Relaxed structures: P63/mmc Ti3Al(0001) on Fddd TiSi2(010)

3 cells of Ti3Al(0001) on 4 of TiSi2(010), with [01-10] along [100]; the film is strained by −1.2% and −3.9% in the plane and +1.4% along its normal. The learned potential PET-MAD placed the film on the substrate, for up to three pairs of terminations. DFT then relaxed up to 6 Å on each side of the interface, with the rest of the substrate held and the rest of the film rigid, and the same atoms of each slab alone.

The strained slab of P63/mmc Ti3Al(0001) alone (15 Al and 45 Ti atoms), relaxed in r2SCAN+rVV10:
60
Lattice="9.5545 0 0 4.7772 8.5082 0 0 0 23.04" pbc="T T F"
Al 2.161 2.69 6.792
Al 6.938 5.526 6.792
Al 11.715 8.362 6.793
Ti 9.358 1.216 6.869
Ti 4.591 1.336 6.894
Ti 6.94 2.682 6.936
Ti 4.581 4.052 6.87
Ti 9.368 4.172 6.895
Ti 11.717 5.518 6.936
Ti 9.358 6.888 6.869
Ti 4.591 7.008 6.895
Ti 6.94 8.354 6.937
Ti 10.088 2.701 9.145
Ti 5.31 5.537 9.145
Ti 10.087 8.374 9.145
Ti 7.687 1.238 9.153
Ti 2.91 1.327 9.165
Al 5.332 2.701 9.193
Ti 2.91 4.074 9.153
Ti 7.687 4.162 9.165
Al 10.109 5.537 9.193
Ti 7.687 6.91 9.153
Ti 12.465 6.998 9.165
Al 5.332 8.373 9.193
Ti 9.347 1.244 11.521
Ti 4.575 1.31 11.519
Al 2.152 2.696 11.519
Ti 6.936 2.701 11.52
Ti 4.57 4.08 11.521
Ti 9.352 4.146 11.519
Al 6.929 5.532 11.519
Ti 11.713 5.537 11.52
Ti 9.347 6.917 11.521
Ti 4.575 6.982 11.519
Ti 6.936 8.373 11.52
Al 11.706 8.368 11.519
Al 5.332 2.695 13.836
Al 10.109 5.531 13.836
Al 5.332 8.367 13.836
Ti 7.69 1.245 13.879
Ti 2.913 1.311 13.88
Ti 10.09 2.694 13.887
Ti 2.913 4.081 13.879
Ti 7.691 4.147 13.88
Ti 5.312 5.53 13.887
Ti 7.69 6.918 13.879
Ti 12.468 6.983 13.88
Ti 10.09 8.367 13.887
Ti 6.882 2.694 16.144
Ti 11.659 5.53 16.144
Ti 6.882 8.366 16.144
Ti 9.377 1.196 16.151
Ti 4.597 1.353 16.154
Ti 4.599 4.032 16.151
Ti 9.375 4.189 16.154
Ti 9.377 6.868 16.151
Ti 4.597 7.026 16.154
Al 2.158 2.694 16.252
Al 6.935 5.53 16.252
Al 11.713 8.366 16.252
